Relaxed structures: Ia-3 Lu2O3(110) on P-3m1 La2O3(0001)

2 cells of Lu2O3(110) on 11 of La2O3(0001), with [001] along [5-4-10]; the film is strained by +2.7% and −3.7% in the plane and +0.4% along its normal. The learned potential PET-MAD placed the film on the substrate, for up to three pairs of terminations. DFT then relaxed up to 6 Å on each side of the interface, with the rest of the substrate held and the rest of the film rigid, and the same atoms of each slab alone.

The strained slab of Ia-3 Lu2O3(110) alone (80 Lu and 120 O atoms), relaxed in r2SCAN+rVV10:
200
Lattice="-1.9621 10.1951 0 -13.7343 -3.3984 0 0 0 30.24" pbc="T T F"
O -11.691 0.174 6.75
O -5.805 6.97 6.75
O -4.777 -0.288 6.777
Lu -3.375 1.298 6.826
O -8.596 1.641 6.785
O -12.625 3.111 6.777
Lu -11.223 4.696 6.826
O -2.71 8.438 6.785
Lu -6.608 0.827 7.036
O -1.772 2.709 6.987
Lu -14.456 4.226 7.036
O -9.62 6.107 6.987
Lu -13.428 -0.891 7.084
O -5.025 2.417 7.126
O -12.873 5.816 7.126
Lu -7.541 5.905 7.084
O -7.668 -0.961 7.235
Lu -9.68 -0.176 7.236
O -1.782 5.836 7.235
Lu -3.794 6.62 7.236
Lu -12.022 1.812 8.334
Lu -6.136 8.608 8.334
O -13.268 -2.5 8.364
O -7.382 4.297 8.364
O -2.785 0.28 8.52
O -10.633 3.679 8.52
O -9.909 -1.924 8.599
Lu -1.953 4.274 8.601
O -4.023 4.873 8.599
Lu -9.801 7.672 8.601
Lu -8.76 2.596 8.702
Lu -2.873 9.393 8.702
O -13.546 0.29 8.794
O -7.66 7.087 8.794
O -10.126 0.892 9.021
O -6.903 1.542 9.005
Lu -5.511 3.36 8.974
O -14.751 4.94 9.005
Lu -13.359 6.758 8.974
O -4.24 7.689 9.021
Lu -13.692 -1.328 10.31
O -7.838 -1.075 10.334
O -4.625 -0.727 10.341
O -12.473 2.671 10.341
Lu -7.806 5.469 10.31
O -1.952 5.721 10.334
O -2.004 2.857 10.437
O -9.852 6.256 10.437
Lu -9.962 -0.74 10.515
Lu -4.076 6.057 10.515
Lu -3.082 0.936 10.566
O -4.808 2.146 10.641
Lu -10.93 4.335 10.566
O -12.656 5.544 10.641
O -11.722 -2.033 10.69
O -0.994 0.193 10.721
O -8.842 3.591 10.721
O -5.836 4.764 10.69
Lu -6.375 0.479 10.786
Lu -14.224 3.878 10.786
O -10.239 0.799 12.009
O -4.353 7.596 12.009
O -13.434 -0.114 12.068
Lu -1.677 4.317 12.065
O -7.548 6.683 12.068
Lu -9.525 7.715 12.065
Lu -12.205 1.712 12.336
O -6.993 1.937 12.293
Lu -5.341 3.413 12.338
O -14.841 5.335 12.293
Lu -13.19 6.811 12.338
Lu -6.319 8.508 12.336
O -9.57 -1.911 12.384
O -3.684 4.886 12.384
O -3.132 0.142 12.606
Lu -9.002 2.508 12.611
O -10.981 3.54 12.606
Lu -3.116 9.305 12.611
O -6.32 -0.77 12.665
O -14.168 2.628 12.665
Lu -10.173 -0.478 13.901
Lu -4.286 6.319 13.901
O -11.754 -2.11 14.05
O -4.84 2.082 13.999
O -1.836 3.268 13.978
O -5.868 4.687 14.05
O -12.688 5.481 13.999
O -9.684 6.667 13.978
Lu -13.487 -0.904 14.135
Lu -7.6 5.893 14.135
O -0.81 0.566 14.246
Lu -6.576 0.764 14.171
O -8.658 3.964 14.246
Lu -14.424 4.162 14.171
O -11.921 0.732 14.298
O -6.035 7.528 14.298
O -8.718 1.083 14.352
Lu -2.891 1.371 14.406
Lu -10.739 4.769 14.406
O -2.832 7.879 14.352
O -6.417 -0.828 15.649
O -14.265 2.571 15.649
Lu -5.154 3.502 15.73
Lu -13.002 6.9 15.73
O -9.67 -1.458 15.758
O -3.784 5.339 15.758
O -3.04 -0.262 15.855
O -10.888 3.136 15.855
Lu -8.772 2.562 15.973
Lu -1.909 4.262 15.974
Lu -9.757 7.66 15.974
Lu -2.886 9.359 15.973
O -6.656 1.986 16.091
O -14.504 5.385 16.091
O -13.767 -0.212 16.188
Lu -12.397 1.622 16.216
O -7.88 6.585 16.188
Lu -6.51 8.418 16.216
O -3.284 2.553 16.297
O -11.132 5.952 16.297
Lu -6.809 0.355 17.54
Lu -14.657 3.754 17.54
O -11.51 -2.401 17.649
O -0.981 0.645 17.595
O -8.829 4.043 17.595
O -5.624 4.395 17.649
O -8.887 1.162 17.701
O -3.001 7.959 17.701
Lu -9.946 -0.766 17.812
Lu -3.124 0.961 17.776
Lu -10.972 4.359 17.776
Lu -4.06 6.031 17.812
O -4.861 -0.354 17.947
O -11.679 0.442 17.898
O -12.709 3.044 17.947
O -5.793 7.238 17.898
O -7.862 -1.543 17.97
Lu -13.26 -1.193 18.045
O -1.976 5.254 17.97
Lu -7.374 5.603 18.045
O -6.574 1.571 19.347
O -3.361 2.511 19.269
O -14.422 4.97 19.347
O -11.209 5.909 19.269
Lu -8.533 2.613 19.359
Lu -2.647 9.409 19.359
O -13.854 0.237 19.597
Lu -12.193 1.692 19.625
Lu -5.342 3.419 19.604
Lu -13.19 6.817 19.604
O -7.968 7.034 19.597
Lu -6.307 8.488 19.625
O -2.702 -0.214 19.659
O -10.55 3.184 19.659
O -10.004 -1.543 19.918
Lu -2.147 4.208 19.872
O -4.118 5.254 19.918
Lu -9.995 7.606 19.872
O -13.192 -2.452 19.979
O -7.305 4.345 19.979
Lu -3.301 1.168 21.222
Lu -11.149 4.566 21.222
O -4.886 -0.429 21.305
O -8.704 1.526 21.261
O -12.734 2.969 21.305
O -2.818 8.323 21.261
O -11.707 0.38 21.352
O -5.821 7.176 21.352
Lu -6.622 0.761 21.462
O -5.059 2.424 21.542
Lu -14.47 4.16 21.462
O -12.907 5.823 21.542
O -7.731 -1.163 21.608
Lu -13.44 -0.925 21.594
O -1.845 5.633 21.608
Lu -7.553 5.872 21.594
O -1.865 2.788 21.662
O -9.714 6.186 21.662
Lu -9.806 -0.396 21.921
Lu -3.92 6.4 21.921
O -13.245 -2.564 22.947
O -7.359 4.233 22.947
O -2.788 0.202 23.022
Lu -11.946 1.787 23.004
O -10.637 3.601 23.022
Lu -6.06 8.583 23.004
Lu -1.908 4.222 23.146
Lu -9.756 7.621 23.146
Lu -8.788 2.502 23.167
Lu -2.902 9.299 23.167
O -9.87 -2.135 23.322
Lu -5.613 3.27 23.343
O -3.984 4.661 23.322
Lu -13.461 6.668 23.343
O -13.621 0.571 23.416
O -7.735 7.368 23.416
O -6.822 1.509 23.477
O -14.671 4.907 23.477
O -10.127 0.913 23.583
O -4.241 7.71 23.583

The interface (66 La, 80 Lu and 219 O atoms), relaxed in r2SCAN+rVV10:
365
Lattice="-1.9621 10.1951 0 -13.7343 -3.3984 0 0 0 50.4" pbc="T T F"
O -13.736 -1.136 7.589
O -9.812 -1.136 7.589
O -5.888 -1.136 7.589
O -11.774 2.262 7.589
O -7.849 2.262 7.589
O -3.925 2.262 7.589
O -13.736 5.66 7.589
O -9.812 5.66 7.589
O -5.888 5.66 7.589
O -1.963 5.66 7.589
O -3.925 9.059 7.589
La -11.775 -2.271 8.217
La -13.737 1.127 8.217
La -9.813 1.127 8.217
La -5.889 1.127 8.217
La -1.965 1.127 8.217
La -11.775 4.525 8.217
La -7.851 4.525 8.217
La -3.927 4.525 8.217
La -9.813 7.924 8.217
La -5.889 7.924 8.217
La -1.965 7.924 8.217
O -13.732 -3.392 9.752
O -11.77 0.007 9.752
O -7.846 0.007 9.752
O -3.922 0.007 9.752
O -13.732 3.405 9.752
O -9.808 3.405 9.752
O -5.884 3.405 9.752
O -1.959 3.405 9.752
O -11.77 6.803 9.752
O -7.846 6.803 9.752
O -3.922 6.803 9.752
La -13.737 -1.135 11.246
La -9.813 -1.135 11.246
La -5.889 -1.135 11.246
La -11.775 2.263 11.246
La -7.851 2.263 11.246
La -3.927 2.263 11.246
La -13.737 5.662 11.246
La -9.813 5.662 11.246
La -5.889 5.662 11.246
La -1.965 5.662 11.246
La -3.927 9.06 11.246
O -11.77 -2.265 11.92
O -13.732 1.134 11.92
O -9.808 1.134 11.92
O -5.884 1.134 11.92
O -1.96 1.134 11.92
O -11.77 4.532 11.92
O -7.846 4.532 11.92
O -3.922 4.532 11.92
O -9.808 7.931 11.92
O -5.884 7.931 11.92
O -1.96 7.931 11.92
O -13.734 -1.133 13.685
O -9.81 -1.133 13.685
O -5.886 -1.133 13.685
O -11.772 2.266 13.685
O -7.848 2.266 13.685
O -3.924 2.266 13.685
O -13.734 5.664 13.685
O -9.81 5.664 13.685
O -5.886 5.664 13.685
O -1.962 5.664 13.685
O -3.924 9.062 13.685
La -11.772 -2.266 14.344
La -13.734 1.133 14.344
La -9.81 1.133 14.344
La -5.886 1.133 14.344
La -1.962 1.133 14.344
La -11.772 4.531 14.344
La -7.848 4.531 14.344
La -3.924 4.531 14.344
La -9.81 7.93 14.344
La -5.886 7.93 14.344
La -1.962 7.929 14.344
O -11.772 0 15.834
O -7.848 0 15.834
O -3.924 0 15.834
O 0 0 15.834
O -13.734 3.398 15.834
O -9.81 3.398 15.834
O -5.886 3.398 15.834
O -1.962 3.398 15.834
O -11.772 6.797 15.834
O -7.848 6.797 15.834
O -3.924 6.797 15.834
La -13.734 -1.133 17.325
La -9.81 -1.133 17.325
La -5.886 -1.133 17.325
La -11.772 2.266 17.325
La -7.848 2.266 17.325
La -3.924 2.266 17.325
La -13.734 5.664 17.325
La -9.81 5.664 17.325
La -5.886 5.664 17.325
La -1.962 5.664 17.325
La -3.924 9.062 17.325
O -11.772 -2.266 17.983
O -13.734 1.133 17.983
O -9.81 1.133 17.983
O -5.886 1.133 17.983
O -1.962 1.133 17.983
O -11.772 4.531 17.983
O -7.848 4.531 17.983
O -3.924 4.531 17.983
O -9.81 7.93 17.983
O -5.886 7.93 17.983
O -1.962 7.929 17.983
O -5.888 -1.132 19.701
O -9.874 -1.035 19.69
O -3.807 2.291 19.725
O -9.768 5.689 19.727
O -13.707 -1.102 19.755
O -7.747 2.328 19.78
O -2.003 5.54 19.818
O -5.872 5.671 19.84
O -11.826 2.245 19.95
O -13.797 5.612 19.853
O -4.013 8.92 19.921
La -5.777 1.13 20.404
La -1.885 1.097 20.449
La -9.715 1.159 20.429
La -11.668 4.624 20.437
La -1.981 7.829 20.376
La -6.084 7.915 20.445
La -11.703 -2.202 20.461
La -13.767 1.091 20.478
La -7.887 4.57 20.454
La -9.926 7.992 20.455
La -4.014 4.469 20.553
O -11.866 6.854 21.548
O -9.623 3.377 21.712
O -3.909 0.034 21.936
O -7.709 0.185 21.919
O -5.409 3.006 21.979
O -14.089 3.292 22.009
O -8.356 7.239 22.001
O -2.07 10.003 21.99
O -11.471 -0.005 22.124
O -1.714 2.656 22.312
O -4.02 6.572 22.409
La -13.733 5.558 22.967
La -11.629 2.31 23.111
O -7.405 4.816 23.15
La -4.204 8.844 23.075
La -7.644 2.506 23.159
O -11.675 4.57 23.17
La -3.763 2.006 23.544
La -9.582 5.744 23.499
La -6.35 -0.988 23.595
La -1.74 5.907 23.932
La -13.948 -1.741 24.043
O -11.693 -2.623 24.147
La -10.165 -0.824 24.063
O -9.562 1.583 24.136
O -6.374 8.109 24.111
La -5.562 5.745 24.22
O -10.272 7.947 24.181
O -3.433 4.298 24.308
O -6.004 1.401 24.377
O -13.348 1.698 24.384
O -1.93 8.181 24.464
O -1.98 0.245 24.586
O -8.262 6.355 25.74
O -0.795 2.941 25.895
O -7.82 3.39 25.895
O -3.805 1.987 26.048
O -11.456 5.589 25.963
O -4.796 7.462 26.041
O -11.128 0.671 26.102
Lu -5.822 2.706 26.117
Lu -13.333 6.671 26.127
Lu -3.154 8.979 26.191
O -13.415 -3.023 26.296
O -6.827 -1.12 26.338
Lu -9.458 2.033 26.257
Lu -10.134 7.368 26.312
Lu -13.198 1.179 26.433
Lu -2.754 3.829 26.361
Lu -6.887 8.004 26.385
O -10.125 -1.91 26.481
O -4.952 4.609 26.549
O -1.475 5.578 26.523
Lu -8.179 4.996 27.52
Lu -0.488 1.67 27.75
O -8.821 0.739 27.765
O -9.806 3.391 27.833
O -13.612 5.388 27.828
O -1.937 -0.013 27.875
O -5.839 1.848 27.945
Lu -11.536 4.626 27.916
Lu -4.625 6.286 27.925
O -2.883 7.65 27.871
Lu -10.64 -0.476 27.967
Lu -3.708 1.125 28.023
O -12.662 2.688 28.012
O -4.749 -0.772 28.102
O -6.751 6.617 28.062
O -12.773 -0.192 28.18
Lu -6.85 -0.023 28.207
O -2.261 2.81 28.207
Lu -14.705 3.478 28.226
O -9.874 6.198 28.153
O -10.39 -2.112 29.429
O -7.723 4.054 29.509
O -4.489 4.686 29.455
O -13.615 -2.756 29.585
Lu -9.09 2.219 29.555
Lu -3.207 8.998 29.561
O -6.992 -1.588 29.675
O -1.113 5.242 29.684
Lu -12.75 1.291 29.786
Lu -5.874 2.971 29.827
Lu -13.717 6.361 29.81
Lu -6.842 8.032 29.78
O -10.639 0.717 29.882
O -4.744 7.478 29.889
O -11.826 5.298 29.997
Lu -10.475 7.11 30.033
O -7.286 1.242 30.125
O -4.029 1.898 30.057
Lu -2.648 3.738 30.07
O -15.068 4.655 30.131
Lu -10.763 -0.938 31.35
O -4.935 -0.649 31.406
O -12.783 2.75 31.406
Lu -4.877 5.859 31.35
O -1.73 -0.296 31.46
O -12.841 -0.131 31.512
O -9.578 3.102 31.46
O -6.955 6.666 31.512
Lu -13.9 -2.059 31.623
Lu -7.078 -0.333 31.587
Lu -14.926 3.066 31.587
Lu -8.014 4.738 31.623
O -1.899 2.547 31.708
O -9.747 5.945 31.708
O -11.816 -2.836 31.781
O -8.815 -1.648 31.758
O -5.93 3.961 31.781
O -2.929 5.149 31.758
Lu -3.48 0.912 31.856
Lu -11.328 4.31 31.856
O -7.326 1.205 33.091
Lu -12.498 1.325 33.147
O -15.175 4.603 33.091
Lu -6.612 8.121 33.147
O -10.521 0.292 33.151
O -4.635 7.088 33.151
Lu -9.292 2.118 33.419
O -4.08 2.343 33.376
Lu -2.428 3.818 33.421
O -11.928 5.741 33.376
Lu -10.277 7.217 33.421
Lu -3.406 8.914 33.419
O -6.657 -1.505 33.467
O -14.505 1.893 33.467
O -3.407 -0.364 33.748
O -0.219 0.548 33.689
Lu -6.089 2.914 33.693
O -11.255 3.034 33.748
O -8.068 3.946 33.689
Lu -13.937 6.312 33.693
Lu -7.259 -0.072 34.983
Lu -1.373 6.725 34.983
O -8.841 -1.704 35.133
O -12.657 0.276 35.06
O -1.927 2.488 35.082
O -2.955 5.093 35.133
O -9.775 5.887 35.082
O -6.771 7.073 35.06
Lu -10.574 -0.498 35.218
Lu -4.687 6.299 35.218
O -11.631 -2.427 35.329
Lu -3.663 1.17 35.254
O -5.745 4.37 35.329
Lu -11.511 4.568 35.254
O -9.008 1.137 35.381
O -5.805 1.489 35.435
O -13.653 4.887 35.435
O -3.122 7.934 35.381
Lu -13.712 -1.622 35.489
Lu -7.826 5.175 35.489
O -3.504 -0.422 36.732
O -11.352 2.977 36.732
O -6.757 -1.052 36.841
O -14.605 2.346 36.841
Lu -2.24 3.908 36.812
Lu -10.089 7.306 36.812
O -0.127 0.144 36.938
O -7.975 3.542 36.938
Lu -12.731 1.269 37.057
Lu -5.859 2.968 37.056
Lu -13.708 6.366 37.056
Lu -6.844 8.066 37.057
O -3.743 2.392 37.174
O -11.591 5.791 37.174
O -10.854 0.194 37.271
Lu -9.483 2.028 37.299
O -4.967 6.991 37.271
Lu -3.597 8.824 37.299
O -14.105 -0.439 37.379
O -8.219 6.358 37.379
Lu -3.895 0.732 38.639
Lu -11.744 4.13 38.639
O -11.806 -2.316 38.669
O -8.622 -1.982 38.727
O -5.92 4.48 38.669
O -2.735 4.814 38.727
O -5.98 1.562 38.779
O -13.829 4.961 38.779
Lu -13.967 -2.03 38.877
Lu -7.035 -0.363 38.896
Lu -14.883 3.035 38.896
Lu -8.081 4.766 38.877
O -8.775 0.855 39.01
O -2.889 7.652 39.01
O -4.957 -1.176 39.099
Lu -10.342 -0.754 39.122
O -1.943 0.025 39.071
O -12.805 2.222 39.099
O -9.791 3.423 39.071
Lu -4.456 6.043 39.122
O -14.244 -0.475 40.398
O -3.666 2.022 40.379
Lu -5.658 3.043 40.417
O -11.515 5.421 40.379
O -8.358 6.322 40.398
Lu -13.507 6.442 40.417
O -10.925 0.663 40.721
Lu -2.449 3.843 40.748
Lu -10.297 7.241 40.748
O -5.039 7.459 40.721
O -13.522 -3.138 40.751
O -7.636 3.659 40.751
Lu -9.244 2.158 40.892
Lu -3.358 8.955 40.892
O -7.103 -1.102 40.983
O -1.216 5.695 40.983
O -10.296 -2.047 41.074
Lu -12.949 1.236 41.135
O -4.409 4.75 41.074
Lu -7.063 8.032 41.135
Lu -0.493 1.745 42.229
Lu -8.342 5.144 42.229
O -1.95 0.151 42.349
O -5.831 1.964 42.26
O -9.799 3.549 42.349
O -13.679 5.362 42.26
Lu -10.569 -0.504 42.428
Lu -3.702 1.252 42.387
Lu -11.55 4.65 42.387
Lu -4.683 6.293 42.428
O -4.849 -0.62 42.569
Lu -6.8 0.202 42.615
O -8.853 0.684 42.599
O -12.697 2.779 42.569
Lu -14.649 3.6 42.615
O -2.967 7.481 42.599
O -12.603 -0.376 42.744
O -2.269 2.898 42.66
O -10.117 6.296 42.66
O -6.717 6.421 42.744

The strained slab of Ia-3 Lu2O3(110) alone (80 Lu and 120 O atoms), relaxed in r2SCAN+rVV10:
200
Lattice="-1.9621 10.1951 0 -13.7343 -3.3984 0 0 0 30.24" pbc="T T F"
O -14.273 -0.466 6.739
O -8.387 6.331 6.739
O -3.749 1.991 6.807
O -11.597 5.389 6.807
Lu -5.579 3.02 6.933
O -7.653 3.399 6.925
Lu -13.427 6.419 6.933
O -15.501 6.797 6.925
O -11.004 0.916 6.95
O -5.118 7.713 6.95
Lu -2.423 3.748 7.145
Lu -10.271 7.147 7.145
Lu -9.323 2.101 7.167
Lu -3.437 8.898 7.167
Lu -13.045 1.123 7.347
Lu -7.159 7.919 7.347
O -10.336 -2.147 7.378
O -7.131 -1.258 7.395
O -4.449 4.649 7.378
O -1.244 5.538 7.395
Lu -0.376 1.579 8.398
Lu -8.224 4.977 8.398
Lu -10.56 -0.522 8.725
O -1.954 -0.027 8.7
O -8.808 0.798 8.653
O -5.791 1.962 8.696
O -9.802 3.372 8.7
O -13.639 5.361 8.696
Lu -4.673 6.274 8.725
O -2.922 7.595 8.653
Lu -3.725 1.161 8.806
Lu -11.573 4.56 8.806
O -4.803 -0.736 8.957
O -12.689 -0.227 8.977
O -12.651 2.663 8.957
O -2.144 2.769 8.989
O -9.992 6.167 8.989
O -6.803 6.569 8.977
Lu -6.854 0.013 9.07
Lu -14.702 3.411 9.07
O -10.384 -2.104 10.294
O -4.498 4.693 10.293
O -13.619 -2.759 10.387
Lu -9.088 2.198 10.424
O -7.733 4.037 10.387
Lu -3.202 8.995 10.424
O -6.992 -1.584 10.542
O -1.105 5.212 10.542
Lu -12.728 1.25 10.644
Lu -6.841 8.047 10.644
O -10.625 0.69 10.728
Lu -5.869 2.976 10.655
Lu -13.717 6.374 10.655
O -4.739 7.487 10.729
O -4.003 1.894 10.865
Lu -2.637 3.72 10.879
O -11.852 5.293 10.865
Lu -10.485 7.119 10.879
O -7.251 1.247 10.967
O -15.099 4.646 10.967
Lu -10.763 -0.945 12.194
O -4.935 -0.655 12.249
O -12.784 2.743 12.249
Lu -4.877 5.852 12.194
O -1.73 -0.303 12.303
O -9.579 3.095 12.303
Lu -7.078 -0.339 12.43
O -12.841 -0.138 12.355
Lu -14.926 3.059 12.43
O -6.955 6.659 12.355
Lu -13.9 -2.066 12.467
Lu -8.014 4.731 12.467
O -11.816 -2.843 12.624
O -8.815 -1.654 12.601
O -1.899 2.54 12.552
O -5.93 3.954 12.624
O -2.929 5.143 12.601
O -9.747 5.938 12.552
Lu -3.48 0.905 12.699
Lu -11.328 4.304 12.699
O -7.327 1.198 13.935
O -15.175 4.597 13.935
O -10.522 0.285 13.994
Lu -12.498 1.318 13.991
O -4.635 7.082 13.994
Lu -6.612 8.115 13.991
O -4.08 2.336 14.219
O -11.929 5.734 14.219
O -6.657 -1.512 14.31
O -14.505 1.887 14.31
Lu -9.292 2.111 14.262
Lu -2.429 3.812 14.264
Lu -10.277 7.21 14.264
Lu -3.406 8.908 14.262
O -0.22 0.541 14.532
Lu -6.089 2.907 14.537
O -8.068 3.94 14.532
Lu -13.937 6.306 14.537
O -3.407 -0.371 14.591
O -11.255 3.027 14.591
Lu -7.26 -0.079 15.827
Lu -1.374 6.718 15.827
O -12.657 0.269 15.904
O -1.927 2.482 15.925
O -9.775 5.88 15.925
O -6.771 7.066 15.904
O -8.841 -1.71 15.976
O -2.955 5.086 15.976
Lu -10.574 -0.505 16.061
Lu -3.663 1.163 16.097
Lu -11.511 4.562 16.097
Lu -4.688 6.292 16.061
O -11.631 -2.433 16.172
O -9.008 1.131 16.224
O -5.745 4.363 16.172
O -3.122 7.928 16.224
Lu -13.712 -1.629 16.332
O -5.805 1.482 16.278
O -13.653 4.88 16.278
Lu -7.826 5.168 16.332
O -3.504 -0.428 17.575
O -11.352 2.97 17.575
O -6.757 -1.059 17.685
O -14.606 2.34 17.685
Lu -2.241 3.901 17.656
Lu -10.089 7.299 17.656
O -0.127 0.137 17.782
O -7.975 3.536 17.782
Lu -12.731 1.262 17.9
Lu -5.86 2.961 17.899
Lu -13.708 6.359 17.899
Lu -6.845 8.059 17.9
O -3.743 2.386 18.017
O -11.592 5.784 18.017
O -10.854 0.187 18.115
Lu -9.484 2.021 18.143
O -4.968 6.984 18.115
Lu -3.598 8.818 18.143
O -14.105 -0.446 18.223
O -8.219 6.351 18.223
O -11.806 -2.323 19.513
Lu -3.896 0.725 19.483
Lu -11.744 4.123 19.483
O -5.92 4.474 19.513
O -8.622 -1.989 19.57
O -5.981 1.556 19.623
O -2.736 4.808 19.57
O -13.829 4.954 19.623
Lu -13.967 -2.037 19.721
Lu -7.035 -0.37 19.74
Lu -14.884 3.029 19.74
Lu -8.081 4.76 19.721
O -4.957 -1.183 19.942
O -1.943 0.018 19.915
O -8.775 0.848 19.854
O -12.805 2.216 19.942
O -9.791 3.417 19.915
O -2.889 7.645 19.854
Lu -10.342 -0.761 19.966
Lu -4.456 6.036 19.966
O -14.244 -0.482 21.242
O -3.667 2.015 21.222
O -11.515 5.414 21.222
O -8.358 6.315 21.242
Lu -5.659 3.037 21.26
Lu -13.507 6.435 21.26
O -13.523 -3.145 21.595
O -10.925 0.656 21.564
O -7.636 3.652 21.595
Lu -2.449 3.836 21.592
Lu -10.298 7.235 21.592
O -5.039 7.452 21.564
Lu -9.244 2.152 21.735
Lu -3.358 8.948 21.735
O -7.103 -1.108 21.826
O -1.217 5.688 21.826
O -10.296 -2.054 21.918
O -4.41 4.743 21.918
Lu -12.949 1.229 21.978
Lu -7.063 8.026 21.978
Lu -0.494 1.738 23.072
O -5.831 1.957 23.104
Lu -8.342 5.137 23.072
O -13.68 5.356 23.104
O -1.95 0.144 23.193
Lu -3.703 1.245 23.23
O -9.799 3.542 23.193
Lu -11.551 4.644 23.23
Lu -10.569 -0.511 23.271
Lu -4.683 6.286 23.271
O -4.849 -0.626 23.413
O -8.854 0.678 23.443
O -12.697 2.772 23.413
O -2.967 7.475 23.443
Lu -6.801 0.195 23.458
O -2.269 2.891 23.503
Lu -14.649 3.593 23.458
O -10.117 6.289 23.503
O -12.603 -0.383 23.587
O -6.717 6.414 23.587
